Relaxed structures from a DFT study of interstitial Li at the threading mixed (a+c) dislocation in GaN (P63mc)

They can include metastable forms and reference structures, such as a clean host or a free molecule. Learned potentials proposed many of the starting structures, and made any amorphous part.

The defect in the dipole's cell (Ga336LiN336, charge -1), relaxed in r2SCAN:
673
Lattice="19.2073 -19.3712 2.4399 18.9034 19.3712 -3.2153 0 0 10.3674" pbc="T T T"
N 21.731 9.211 -1.762
N 17.01 11.978 -1.824
N 23.367 11.991 -1.773
N 20.21 11.978 -1.726
N 15.632 14.805 -1.648
N 18.815 14.762 -1.6
N 21.978 14.759 -1.602
Ga 28.043 7.454 -1.499
Ga 13.7 10.177 -1.538
Ga 15.307 7.302 -1.371
Ga 26.461 10.164 -1.36
N 20.677 17.539 -1.388
N 17.507 17.574 -1.375
Ga 24.92 7.423 -1.196
Ga 16.922 10.115 -1.246
Ga 23.316 10.157 -1.164
Ga 15.402 12.93 -1.237
Ga 24.959 12.917 -1.166
Ga 26.62 4.711 -1.127
Ga 18.559 7.35 -1.131
Ga 21.765 7.388 -1.079
Ga 20.136 10.132 -1.126
Ga 18.615 12.898 -1.08
Ga 21.805 12.907 -1.06
Ga 20.333 4.615 -0.918
Ga 23.507 4.65 -0.945
Ga 17.247 15.695 -0.906
Ga 20.418 15.673 -0.891
Ga 28.589 2.061 -0.784
Ga 22.287 1.869 -0.657
Ga 25.442 1.918 -0.718
Ga 19.122 18.45 -0.663
Ga 35.387 0.981 -0.571
Ga 19.129 1.83 -0.639
Ga 32.254 1.206 -0.538
Ga 27.335 -0.807 -0.417
N 32.558 4.75 -0.356
N 7.092 4.646 -0.277
Ga 12.853 0.548 -0.13
Ga 34.176 3.761 -0.083
N 10.366 4.585 -0.109
N 8.865 7.398 -0.071
Ga 9.895 0.85 0.037
Ga 29.497 -3.622 0.13
Ga 3.596 0.925 0.076
Ga 6.753 0.92 0.053
N 10.525 10.205 0.081
N 31.38 -4.404 0.195
N 12.128 7.329 0.223
Ga 16.778 -3.797 0.305
Ga 5.458 3.701 0.273
Ga 8.668 3.674 0.336
N 29.568 4.782 0.288
N 13.737 4.412 0.416
N 27.99 7.465 0.439
N 13.739 10.172 0.437
Ga 7.216 6.475 0.45
Ga 11.938 3.587 0.563
Ga 10.436 6.426 0.64
N 15.34 7.286 0.602
N 26.419 10.181 0.583
Ga 31.317 -6.29 0.733
N 12.207 -4.774 0.729
N 24.902 7.415 0.75
N 16.941 10.116 0.718
N 15.412 12.945 0.72
Ga 15.396 -6.59 0.831
Ga 31.191 4.025 0.752
N 26.602 4.683 0.816
N 18.576 7.329 0.831
N 20.135 10.133 0.831
N 23.296 10.165 0.786
N 24.916 12.947 0.782
N 10.653 -7.441 0.891
N 17.124 4.51 0.924
Ga 29.614 6.596 0.895
N 21.768 7.375 0.875
Ga 12.09 9.218 0.869
N 18.605 12.917 0.879
N 21.779 12.929 0.893
N 20.358 4.583 1.041
N 23.518 4.627 1.005
Ga 13.682 6.303 1.026
N 17.211 15.743 1.033
Ga 13.848 -9.275 1.077
N 33.546 -1.653 1.099
Ga 28.028 9.27 1.069
Ga 13.729 12.046 1.109
N 20.379 15.711 1.061
N 7.569 -7.389 1.248
Ga 13.847 -4.058 1.187
N 25.469 1.887 1.238
N 28.643 1.989 1.159
Ga 15.292 9.181 1.208
Ga 12.283 -6.584 1.34
N 9.243 -4.668 1.277
Ga 33.239 -3.555 1.304
N 16 1.65 1.341
N 19.152 1.787 1.319
N 22.312 1.84 1.3
Ga 26.51 6.527 1.317
N 19.087 18.501 1.289
N 30.313 -0.579 1.382
N 35.375 1.031 1.39
N 32.235 1.316 1.383
Ga 28.197 3.818 1.416
Ga 16.958 6.407 1.409
Ga 18.526 9.199 1.425
Ga 24.891 9.247 1.351
Ga 16.962 11.979 1.41
Ga 10.701 -9.242 1.508
N 6.193 -4.608 1.515
N 27.303 -0.82 1.521
Ga 23.375 6.482 1.52
Ga 21.73 9.226 1.469
Ga 20.182 11.978 1.502
Ga 23.361 11.991 1.462
Ga 15.532 14.795 1.53
N 11.21 -1.983 1.565
N 21.045 -0.958 1.628
N 24.194 -0.915 1.574
Ga 15.584 3.527 1.571
Ga 20.195 6.452 1.551
Ga 18.757 14.749 1.628
Ga 21.943 14.748 1.628
N 8.08 -1.847 1.695
N 14.754 -1.361 1.695
N 17.88 -1.049 1.705
Ga 18.8 3.66 1.734
Ga 25.128 3.74 1.669
Ga 9.178 -6.504 1.791
N 4.93 -1.828 1.784
Ga 35.184 -0.866 1.831
N 12.832 0.578 1.799
Ga 21.989 3.702 1.755
Ga 20.641 17.517 1.838
Ga 10.843 -3.82 1.856
N 22.965 -3.707 1.887
N 26.12 -3.667 1.853
Ga 32.135 -0.649 1.921
N 34.145 3.847 1.851
Ga 17.475 17.535 1.86
N 19.835 -3.746 1.99
N 29.306 -3.537 2.025
N 3.618 0.948 2.031
N 6.777 0.946 2.007
N 9.908 0.889 1.988
Ga 23.944 0.955 2.009
Ga 27.12 1.044 1.955
Ga 30.335 1.354 2.02
N 23.081 -14.724 2.133
N 24.789 -6.469 2.115
Ga 7.79 -3.704 2.149
Ga 17.654 0.839 2.089
Ga 20.785 0.916 2.052
N 19.912 -14.719 2.211
N 24.827 -11.974 2.244
N 23.257 -9.234 2.238
N 21.6 -6.493 2.157
N 28.033 -6.444 2.223
N 16.752 -3.88 2.24
Ga 28.96 -1.667 2.2
Ga 14.652 0.587 2.242
Ga 33.853 1.988 2.186
N 5.481 3.723 2.231
N 21.629 -11.985 2.27
N 20.082 -9.255 2.349
N 26.475 -9.213 2.288
Ga 4.668 -3.687 2.281
Ga 22.674 -1.838 2.333
Ga 25.827 -1.793 2.289
N 8.697 3.707 2.299
N 16.782 -14.668 2.409
N 18.471 -11.978 2.439
N 18.459 -6.543 2.357
Ga 19.526 -1.88 2.413
Ga 12.877 -1.386 2.401
Ga 9.719 -0.995 2.392
N 7.234 6.488 2.41
Ga 16.376 -2.033 2.521
Ga 3.38 -0.92 2.519
Ga 6.545 -0.924 2.468
N 11.968 3.607 2.519
Ga 19.642 -18.448 2.564
N 16.931 -9.266 2.618
Ga 21.446 -4.627 2.65
Ga 24.589 -4.592 2.588
Ga 27.772 -4.535 2.585
N 31.078 3.771 2.576
N 10.47 6.44 2.607
Ga 21.49 -15.683 2.743
N 31.365 -6.328 2.713
Ga 11.569 1.713 2.716
Ga 8.398 1.827 2.733
Ga 5.23 1.855 2.728
N 15.331 -11.951 2.764
Ga 23.218 -7.379 2.807
Ga 26.423 -7.338 2.846
N 15.336 -6.564 2.768
Ga 18.365 -4.688 2.839
Ga 2.063 1.846 2.762
N 29.549 6.546 2.829
N 12.121 9.212 2.842
Ga 18.352 -15.676 2.867
Ga 23.226 -12.909 2.854
Ga 21.69 -10.159 2.927
Ga 24.867 -10.13 2.892
Ga 20.074 -7.418 2.932
Ga 7.108 4.619 2.946
Ga 32.688 4.688 2.884
Ga 20.066 -12.922 2.951
Ga 28.086 -10.107 3.017
N 13.788 -9.246 3.016
N 13.727 -3.778 3.004
N 13.741 6.308 3.004
N 27.979 9.243 3.009
Ga 18.547 -10.173 3.117
Ga 29.677 -7.267 3.11
Ga 10.369 4.546 3.104
Ga 8.851 7.384 3.147
N 13.712 12.108 3.072
Ga 16.939 -12.899 3.192
N 12.207 -11.904 3.21
Ga 16.962 -7.449 3.229
N 15.317 9.185 3.178
N 12.22 -6.529 3.279
Ga 15.312 -4.726 3.324
N 33.159 -3.584 3.301
N 26.457 6.484 3.261
N 24.867 9.229 3.297
Ga 10.476 10.197 3.297
N 10.645 -9.211 3.449
Ga 31.473 -4.514 3.44
N 28.107 3.727 3.354
N 16.983 6.387 3.374
Ga 12.087 7.32 3.433
N 18.547 9.189 3.385
N 21.729 9.212 3.422
N 16.995 11.976 3.37
N 23.366 11.991 3.411
N 15.664 14.823 3.439
Ga 15.412 -10.156 3.452
N 15.537 3.529 3.515
Ga 29.692 4.75 3.506
N 20.189 6.427 3.508
N 23.345 6.451 3.47
N 20.207 11.979 3.457
Ga 13.828 -12.825 3.606
N 25.065 3.693 3.615
Ga 13.766 4.435 3.648
Ga 13.688 10.202 3.647
N 18.83 14.765 3.58
N 21.981 14.76 3.579
Ga 13.841 -7.451 3.674
N 9.118 -6.464 3.733
N 18.762 3.628 3.693
N 21.942 3.661 3.709
Ga 28.045 7.451 3.681
N 10.746 -3.736 3.791
N 35.143 -0.832 3.772
N 32.121 -0.646 3.841
Ga 15.302 7.309 3.812
Ga 26.461 10.164 3.822
N 20.685 17.542 3.793
N 17.53 17.58 3.813
Ga 12.271 -10.116 3.878
N 27.061 1.011 3.914
Ga 16.915 10.122 3.938
Ga 15.395 13.015 3.933
Ga 12.357 -4.728 3.976
N 17.606 0.796 4.038
N 20.731 0.869 4.006
N 23.883 0.91 3.965
N 30.274 1.235 3.967
Ga 24.921 7.422 3.987
Ga 23.315 10.157 4.019
Ga 24.959 12.917 4.016
Ga 10.718 -7.42 4.136
N 7.724 -3.655 4.094
N 28.843 -1.706 4.137
N 33.821 2.054 4.136
Ga 17.08 4.566 4.136
Ga 26.625 4.709 4.051
Ga 18.557 7.353 4.052
Ga 21.764 7.39 4.104
Ga 20.133 10.133 4.056
Ga 18.608 12.903 4.097
Ga 21.803 12.908 4.122
N 4.617 -3.647 4.23
N 25.755 -1.839 4.248
N 14.614 0.556 4.174
Ga 23.505 4.653 4.237
Ga 17.228 15.684 4.238
N 22.608 -1.887 4.287
N 12.823 -1.317 4.336
Ga 20.331 4.617 4.265
Ga 20.423 15.675 4.288
N 19.467 -1.936 4.367
Ga 33.509 -1.774 4.409
N 6.489 -0.876 4.423
N 9.661 -0.943 4.351
Ga 28.619 2.048 4.393
N 19.655 -18.417 4.52
Ga 7.592 -7.388 4.489
Ga 9.271 -4.691 4.522
N 27.588 -4.651 4.519
N 24.497 -4.641 4.541
N 16.371 -2.113 4.471
N 3.334 -0.874 4.472
Ga 19.125 1.833 4.544
Ga 22.281 1.873 4.528
Ga 25.435 1.93 4.463
Ga 19.133 18.452 4.522
N 21.368 -4.676 4.599
Ga 30.355 -0.702 4.643
Ga 35.346 0.946 4.611
Ga 32.173 1.19 4.596
Ga 15.977 1.729 4.563
N 21.504 -15.661 4.696
Ga 27.272 -0.768 4.748
N 11.507 1.797 4.674
N 2.017 1.891 4.715
N 5.188 1.897 4.682
N 8.36 1.876 4.689
N 18.351 -15.645 4.816
N 23.23 -12.896 4.808
N 24.861 -10.137 4.849
N 23.177 -7.405 4.761
N 26.392 -7.377 4.809
N 18.275 -4.749 4.782
Ga 6.18 -4.621 4.751
Ga 11.156 -2.068 4.799
Ga 24.16 -0.881 4.803
N 32.614 4.81 4.816
N 20.054 -12.909 4.9
N 21.668 -10.162 4.878
N 20.018 -7.443 4.879
Ga 8.046 -1.878 4.923
Ga 14.725 -1.278 4.933
Ga 17.858 -0.987 4.928
Ga 21.017 -0.918 4.856
N 7.091 4.647 4.908
N 28.098 -10.121 4.983
Ga 29.006 -3.501 4.981
Ga 4.897 -1.849 5.012
N 16.909 -12.875 5.134
N 18.508 -10.174 5.062
N 29.669 -7.315 5.081
Ga 22.92 -3.677 5.119
Ga 26.038 -3.645 5.11
Ga 12.851 0.549 5.054
Ga 34.176 3.748 5.093
N 10.366 4.587 5.075
N 8.867 7.404 5.115
N 16.888 -7.48 5.171
N 30.788 -4.453 5.179
Ga 19.814 -3.708 5.226
Ga 6.75 0.919 5.237
Ga 9.893 0.85 5.221
Ga 18.111 -17.513 5.286
Ga 24.759 -6.443 5.338
N 15.187 -4.818 5.261
Ga 3.589 0.923 5.259
N 10.531 10.221 5.271
Ga 19.961 -14.762 5.446
Ga 23.113 -14.754 5.363
N 15.357 -10.166 5.392
Ga 21.595 -6.468 5.389
N 29.547 4.825 5.447
N 12.129 7.333 5.408
N 13.77 -12.842 5.543
Ga 21.659 -11.998 5.503
Ga 24.836 -11.983 5.471
Ga 23.261 -9.225 5.468
Ga 26.457 -9.206 5.511
Ga 27.968 -6.394 5.455
Ga 16.771 -3.796 5.489
Ga 5.457 3.701 5.457
Ga 8.667 3.675 5.52
Ga 20.11 -9.248 5.586
N 13.764 -7.486 5.613
Ga 18.48 -6.513 5.598
N 13.736 4.413 5.599
Ga 7.218 6.478 5.635
N 27.983 7.479 5.622
N 13.756 10.171 5.619
Ga 16.864 -14.723 5.651
Ga 18.526 -11.998 5.679
Ga 11.937 3.589 5.747
N 12.208 -10.141 5.817
Ga 10.437 6.429 5.823
N 15.342 7.284 5.785
N 26.417 10.186 5.766
Ga 16.983 -9.273 5.859
Ga 31.218 -6.29 5.929
N 12.206 -4.774 5.913
Ga 31.208 4.174 5.851
N 24.9 7.418 5.933
N 16.947 10.11 5.903
N 15.449 12.972 5.909
Ga 15.408 -11.977 6.001
Ga 15.394 -6.589 6.014
N 26.597 4.694 5.994
N 18.578 7.327 6.015
Ga 12.099 9.226 6.048
N 20.139 10.129 6.013
N 23.297 10.165 5.969
N 24.919 12.949 5.965
N 10.652 -7.44 6.075
N 17.125 4.508 6.107
Ga 29.608 6.626 6.075
N 21.768 7.375 6.058
N 18.626 12.913 6.06
N 21.787 12.928 6.076
N 20.358 4.583 6.225
N 23.516 4.631 6.188
Ga 13.683 6.304 6.209
N 17.316 15.742 6.212
N 20.421 15.715 6.243
Ga 13.848 -9.274 6.26
N 33.6 -1.532 6.303
Ga 28.026 9.28 6.253
Ga 13.752 12.057 6.274
N 7.568 -7.389 6.431
Ga 13.844 -4.057 6.371
N 25.477 1.907 6.42
N 28.716 2.015 6.357
Ga 15.298 9.178 6.39
Ga 12.281 -11.937 6.452
Ga 12.282 -6.584 6.523
N 9.243 -4.667 6.461
N 30.529 -1.268 6.474
N 32.166 1.318 6.546
N 16 1.65 6.525
N 19.153 1.787 6.503
N 22.315 1.842 6.484
Ga 26.508 6.536 6.501
Ga 24.892 9.249 6.535
N 19.112 18.508 6.476
N 35.395 1.066 6.564
Ga 28.196 3.846 6.578
Ga 16.959 6.405 6.592
Ga 18.531 9.196 6.607
Ga 16.981 11.972 6.575
Ga 23.366 11.989 6.644
Ga 10.7 -9.241 6.69
N 6.194 -4.608 6.697
N 11.21 -1.983 6.748
N 27.277 -0.743 6.693
Ga 20.195 6.451 6.735
Ga 23.374 6.484 6.704
Ga 21.733 9.224 6.653
Ga 20.194 11.971 6.684
Ga 15.694 14.797 6.745
Li 33.63 -3.371 6.84
Ga 30.832 -3.292 6.818
N 21.042 -0.956 6.812
N 24.186 -0.906 6.756
Ga 15.585 3.527 6.756
Ga 18.821 14.743 6.804
Ga 21.968 14.746 6.812
N 28.895 -3.391 6.885
N 8.081 -1.846 6.879
N 14.753 -1.361 6.879
N 17.878 -1.049 6.889
Ga 18.8 3.659 6.918
Ga 21.989 3.704 6.939
Ga 25.125 3.752 6.854
Ga 9.177 -6.503 6.974
Ga 10.842 -3.819 7.04
N 4.933 -1.827 6.966
Ga 35.208 -0.837 7.001
N 12.832 0.579 6.984
N 34.13 3.835 7.03
Ga 17.503 17.541 7.03
Ga 20.657 17.518 7.022
N 22.942 -3.704 7.073
N 26.064 -3.661 7.066
Ga 32.163 -0.605 7.12
Ga 27.144 1.103 7.144
N 18.056 -17.463 7.238
N 19.826 -3.745 7.175
N 6.777 0.947 7.191
N 9.908 0.89 7.172
Ga 20.788 0.918 7.237
N 3.62 0.95 7.214
Ga 23.953 0.963 7.192
N 23.079 -14.725 7.317
N 21.597 -6.493 7.341
N 24.782 -6.468 7.298
Ga 7.79 -3.704 7.332
Ga 17.655 0.84 7.273
Ga 30.493 1.903 7.347
Ga 33.856 1.969 7.345
N 19.906 -14.727 7.394
N 24.828 -11.973 7.429
N 23.257 -9.236 7.423
N 28.034 -6.407 7.426
N 16.749 -3.88 7.425
Ga 28.857 -1.588 7.421
Ga 14.652 0.586 7.425
N 5.482 3.726 7.415
N 21.629 -11.988 7.454
N 20.083 -9.256 7.533
N 26.478 -9.209 7.473
N 18.46 -6.541 7.541
Ga 4.67 -3.687 7.463
Ga 22.672 -1.834 7.519
Ga 25.819 -1.776 7.469
N 8.697 3.708 7.482
N 16.784 -14.675 7.595
N 18.473 -11.98 7.623
Ga 19.524 -1.879 7.598
Ga 12.877 -1.386 7.586
Ga 9.719 -0.994 7.575
N 7.237 6.494 7.594
Ga 19.627 -18.454 7.748
Ga 16.376 -2.033 7.706
Ga 3.385 -0.918 7.702
Ga 6.546 -0.923 7.651
N 11.968 3.608 7.703
N 31.043 3.8 7.678
N 16.938 -9.259 7.801
Ga 21.435 -4.627 7.837
Ga 24.562 -4.591 7.781
Ga 27.764 -4.512 7.837
N 10.472 6.442 7.79
Ga 21.487 -15.686 7.927
N 15.35 -11.931 7.943
N 31.426 -6.308 7.909
Ga 11.569 1.714 7.9
Ga 2.067 1.849 7.944
Ga 8.399 1.829 7.917
Ga 5.232 1.857 7.911
Ga 18.346 -15.689 8.049
Ga 23.226 -12.909 8.038
Ga 23.217 -7.38 7.991
Ga 26.428 -7.333 8.023
N 15.337 -6.562 7.952
Ga 18.361 -4.687 8.024
N 29.548 6.545 8.014
N 12.131 9.208 8.023
Ga 20.065 -12.927 8.134
Ga 21.691 -10.161 8.111
Ga 24.87 -10.128 8.076
Ga 20.073 -7.419 8.115
Ga 7.11 4.623 8.129
Ga 32.694 4.662 8.082
Ga 28.093 -10.096 8.203
N 13.793 -9.242 8.2
N 13.726 -3.777 8.189
N 13.743 6.306 8.188
N 27.979 9.244 8.193
Ga 18.549 -10.174 8.301
Ga 29.734 -7.233 8.302
Ga 10.368 4.547 8.287
Ga 8.856 7.392 8.33
N 13.764 12.065 8.258
Ga 16.942 -12.903 8.375
N 12.216 -11.894 8.395
Ga 16.964 -7.445 8.413
N 26.456 6.485 8.445
N 15.329 9.173 8.363
N 12.221 -6.527 8.462
Ga 15.311 -4.725 8.508
N 28.104 3.74 8.525
N 24.868 9.229 8.481
Ga 10.498 10.208 8.477
Ga 15.421 -10.143 8.637
N 10.646 -9.207 8.631
N 16.988 6.383 8.559
Ga 12.088 7.317 8.616
N 18.551 9.188 8.568
Ga 31.84 -4.343 8.68
N 15.539 3.527 8.7
Ga 29.674 4.771 8.726
N 20.191 6.425 8.692
N 23.346 6.449 8.654
Ga 13.855 -12.783 8.794
N 33.511 -3.451 8.774
N 25.068 3.689 8.801
Ga 13.767 4.433 8.832
Ga 13.843 -7.447 8.857
N 9.12 -6.462 8.917
N 18.765 3.625 8.877
N 21.945 3.659 8.893
N 10.748 -3.735 8.974
N 35.209 -0.763 8.961
Ga 12.274 -10.105 9.06
N 32.141 -0.578 9.056
N 23.891 0.905 9.147
N 27.073 0.995 9.097
Ga 12.357 -4.727 9.16
N 17.61 0.795 9.222
N 20.737 0.866 9.19
N 30.314 1.363 9.166
Ga 10.719 -7.417 9.32
N 7.729 -3.654 9.277
N 33.858 2.078 9.299
Ga 17.083 4.563 9.321
N 4.632 -3.645 9.413
N 25.801 -1.835 9.425
N 28.955 -1.731 9.365
N 14.617 0.555 9.357
N 22.632 -1.887 9.474
Ga 33.587 -1.711 9.501
N 12.826 -1.317 9.521
N 9.664 -0.942 9.534
N 19.478 -1.937 9.552
N 6.495 -0.875 9.606
N 19.659 -18.412 9.704
Ga 7.593 -7.385 9.673
Ga 9.274 -4.69 9.706
N 24.583 -4.627 9.737
N 16.376 -2.114 9.655
N 3.346 -0.872 9.656
Ga 15.98 1.727 9.747
N 21.4 -4.67 9.787
N 27.88 -4.556 9.81
Ga 30.347 -0.565 9.813
N 21.505 -15.657 9.88
N 23.194 -7.395 9.945
Ga 6.189 -4.622 9.935
N 11.509 1.796 9.857
N 2.028 1.895 9.898
N 5.193 1.898 9.865
N 8.362 1.876 9.873
N 18.354 -15.634 9.997
N 23.233 -12.891 9.992
N 24.871 -10.125 10.033
N 26.424 -7.351 9.986
N 18.287 -4.748 9.967
Ga 11.158 -2.068 9.983
Ga 21.032 -0.922 10.04
Ga 24.192 -0.887 9.988
N 20.055 -12.904 10.083
N 21.672 -10.157 10.062
N 20.025 -7.44 10.062
Ga 8.05 -1.878 10.107
Ga 14.728 -1.278 10.117
Ga 17.865 -0.988 10.112
N 18.508 -10.175 10.246
N 28.111 -10.106 10.169
Ga 4.905 -1.849 10.196
N 16.903 -12.88 10.317
N 29.735 -7.283 10.271
Ga 22.968 -3.677 10.302
Ga 26.167 -3.631 10.273
N 16.89 -7.482 10.355
N 15.192 -4.818 10.445
Ga 19.832 -3.709 10.409
Ga 18.122 -17.498 10.469
Ga 23.115 -14.75 10.547
Ga 24.782 -6.435 10.524
Ga 19.963 -14.756 10.629
N 15.353 -10.176 10.578
Ga 21.605 -6.466 10.572
Ga 28.019 -6.398 10.632
N 13.758 -12.868 10.734
Ga 21.661 -11.994 10.687
Ga 24.84 -11.976 10.655
Ga 23.267 -9.219 10.652
Ga 26.469 -9.192 10.695
Ga 16.856 -14.729 10.832
Ga 20.111 -9.247 10.769
N 13.766 -7.487 10.797
Ga 18.483 -6.515 10.782
Ga 18.522 -12 10.862
N 12.209 -10.144 11
Ga 16.981 -9.277 11.044
Ga 15.402 -11.988 11.191
Ga 12.28 -11.936 11.64
N 18.085 -17.441 12.424
